Relaxed surfaces of LuVO4 (I41/a)

Miller indices refer to the conventional cell with roughly a = 5.0 Å, c = 11.0 Å. A slab's termination, or an adsorbate's site, needn't be the most stable one. Unless it was free, the lattice is the bulk crystal's, which may come from another functional.

A (001) slab (4 Lu, 16 O and 4 V atoms), relaxed in r2SCAN:
24
Lattice="4.9696 0 0 0 4.9696 0 0 0 25.2678" pbc="T T F"
O 3.811 2.849 7.622
O 1.158 4.605 7.622
V 0 3.727 8.49
Lu 2.485 1.242 8.616
O 4.134 0.033 9.377
O 0.836 2.452 9.377
O 1.7 0.037 10.387
O 3.27 2.448 10.387
Lu 0 1.242 11.238
V 2.485 3.727 11.252
O 1.22 2.981 12.144
O 3.749 4.473 12.144
O 1.22 0.496 13.124
O 3.749 1.989 13.124
V 2.485 1.242 14.016
Lu 0 3.727 14.03
O 1.7 2.522 14.881
O 3.27 4.933 14.881
O 4.134 2.518 15.89
O 0.836 4.936 15.89
Lu 2.485 3.727 16.652
V 0 1.242 16.778
O 3.811 0.364 17.646
O 1.158 2.121 17.646

A (114) slab (10 Lu, 40 O and 10 V atoms), relaxed in r2SCAN:
60
Lattice="7.0281 0 0 3.514 8.9218 0 0 0 28.145" pbc="T T F"
O 7.653 7.615 7.94
V 6.51 7.537 9.171
O 4.865 8.379 9.215
O 3.156 1.612 9.299
Lu 9.579 7.797 9.284
O 6.253 5.927 9.531
O 6.074 1.088 9.601
O 2.747 5.648 9.735
Lu 1.161 1.508 10.23
V 4.55 1.878 10.22
O 4.84 3.512 10.19
O 7.677 8.071 10.36
O 2.096 3.297 11.298
V 2.54 4.978 11.267
Lu 6.017 4.92 11.471
O 10.066 7.787 11.486
O 4.107 1.358 11.845
O 6.597 2.716 11.945
O 8.166 5.769 11.885
O 5.786 7.146 12.01
O 1.361 0.717 12.202
O 3.967 5.166 12.268
V 4.402 7.984 12.502
Lu 7.917 8.036 12.506
Lu 2.691 2.225 13.436
V 6.185 2.161 13.499
O 5.862 0.459 13.657
O 6.414 4.998 13.743
O 4.752 3.012 13.992
O 3.012 0.03 14.079
O 4.016 7.358 14.066
O 2.276 4.376 14.153
O 7.642 2.391 14.402
O 8.194 6.929 14.488
V 7.871 5.227 14.646
Lu 4.337 5.163 14.709
V 6.14 8.326 15.643
Lu 9.654 8.274 15.639
O 3.061 2.222 15.877
O 5.667 6.671 15.943
O 1.242 0.242 16.135
O 7.459 4.672 16.2
O 5.89 1.619 16.26
O 2.922 6.03 16.3
Lu 1.011 2.468 16.674
O 7.505 8.523 16.659
O 4.932 4.091 16.847
V 4.488 2.41 16.878
O 9.893 8.239 17.785
V 2.478 5.51 17.925
Lu 5.867 5.88 17.915
O 2.188 3.876 17.955
O 4.281 1.74 18.41
O 7.982 6.3 18.544
O 0.775 1.462 18.614
O 3.872 5.776 18.846
O 5.677 7.931 18.93
Lu 7.992 8.513 18.861
V 4.033 8.773 18.974
O 9.918 8.695 20.205

A (213) slab (12 Lu, 48 O and 12 V atoms), relaxed in r2SCAN:
72
Lattice="6.5232 0 0 1.893 10.9499 0 0 0 27.4746" pbc="T T F"
O 7.771 7.591 6.591
O 6.741 9.903 7.802
V 7.626 8.384 7.955
O 5.966 3.722 8.592
O 2.654 9.006 8.581
O 2.013 0.463 8.934
Lu 4.887 9.42 8.937
O 4.521 1.503 9.057
O 6.431 7.64 9.076
Lu 6.279 0.112 9.282
O 2.538 3.371 9.295
V 2.992 1.781 9.641
V 6.213 3.487 10.137
O 6.816 1.848 10.525
O 6.273 10.264 10.467
O 7.19 4.884 10.672
Lu 2.842 4.945 10.792
O 4.521 8.305 10.823
O 2.104 7.12 10.917
O 4.708 3.74 11.024
Lu 6.371 6.884 11.139
O 2.492 10.077 11.156
O 2.964 1.65 11.413
V 2.982 8.465 11.573
O 4.411 6.113 12.176
V 6.283 10.182 12.172
Lu 1.136 0.969 12.491
O 6.905 8.582 12.468
O 5.355 0.571 12.661
O 2.597 4.144 12.772
O 4.749 10.343 12.911
Lu 4.37 2.622 12.961
O 6.677 2.989 12.979
O 7.084 5.904 13.171
O 2.979 8.378 13.279
V 1.067 4.313 13.582
V 4.408 6.018 13.892
O 2.495 1.952 14.195
O 4.914 4.427 14.303
O 5.321 7.342 14.495
Lu 7.628 7.709 14.514
O 2.618 10.938 14.564
O 2.877 6.186 14.702
O 6.642 9.759 14.813
O 5.092 1.749 15.006
Lu 4.338 9.361 14.983
V 5.715 0.148 15.302
O 1.064 4.218 15.299
V 2.493 1.866 15.902
O 2.511 8.681 16.062
O 2.982 0.253 16.319
Lu 5.627 3.446 16.335
O 7.29 6.591 16.451
O 3.371 3.211 16.557
O 0.954 2.026 16.652
Lu 2.633 5.386 16.683
O 4.808 5.446 16.802
O 5.182 8.482 16.95
O 5.725 0.067 17.008
V 5.784 6.844 17.337
V 2.483 8.55 17.834
O 2.936 6.96 18.179
Lu 5.719 10.219 18.193
O 5.567 2.691 18.399
O 7.476 8.828 18.418
Lu 0.587 0.911 18.538
O 3.461 9.868 18.541
O 2.82 1.325 18.894
O 6.032 6.608 18.882
V 4.372 1.947 19.52
O 5.256 0.428 19.673
O 4.227 2.74 20.883

A (112) slab (8 Lu, 32 O and 8 V atoms), relaxed in r2SCAN:
48
Lattice="6.5232 0 0 0 7.0281 0 0 0 27.4881" pbc="T T F"
O 1.35 0.716 7.689
O 4.496 0.513 8.497
O 6.478 5.596 8.656
O 3.947 4.648 8.909
V 1.605 0.94 9.237
V 4.96 6.084 9.221
O 2.557 2.446 9.332
Lu 4.741 2.537 9.446
Lu 1.721 4.533 9.473
O 0.094 1.39 10.011
O 2.247 6.515 10.076
O 6.266 3.942 10.602
O 4.922 6.446 10.952
O 2.483 4.094 11.494
O 4.473 2.226 11.568
O 2.039 1.223 12.092
Lu 6.292 0.853 12.208
Lu 3.052 6.18 12.23
V 2.965 2.643 12.306
V 6.245 4.387 12.266
O 0.704 5.803 12.401
O 4.728 4.739 13.011
O 0.298 2.969 13.065
O 4.413 0.519 13.509
O 2.954 2.995 13.979
O 0.546 0.545 14.423
O 2.64 5.804 14.477
O 0.14 4.739 15.087
V 4.403 0.871 15.182
V 1.122 6.155 15.223
Lu 1.076 2.661 15.28
Lu 4.316 4.362 15.259
O 5.328 2.291 15.396
O 2.895 1.288 15.92
O 4.884 6.448 15.994
O 2.445 4.096 16.536
O 1.101 6.6 16.886
O 5.121 4.027 17.412
O 0.75 2.124 17.477
Lu 2.626 0.977 18.042
Lu 5.646 6.009 18.015
O 4.811 1.068 18.156
V 5.762 2.574 18.251
V 2.408 4.458 18.267
O 3.421 5.894 18.579
O 0.889 4.946 18.832
O 2.872 3.001 18.991
O 6.017 2.798 19.799
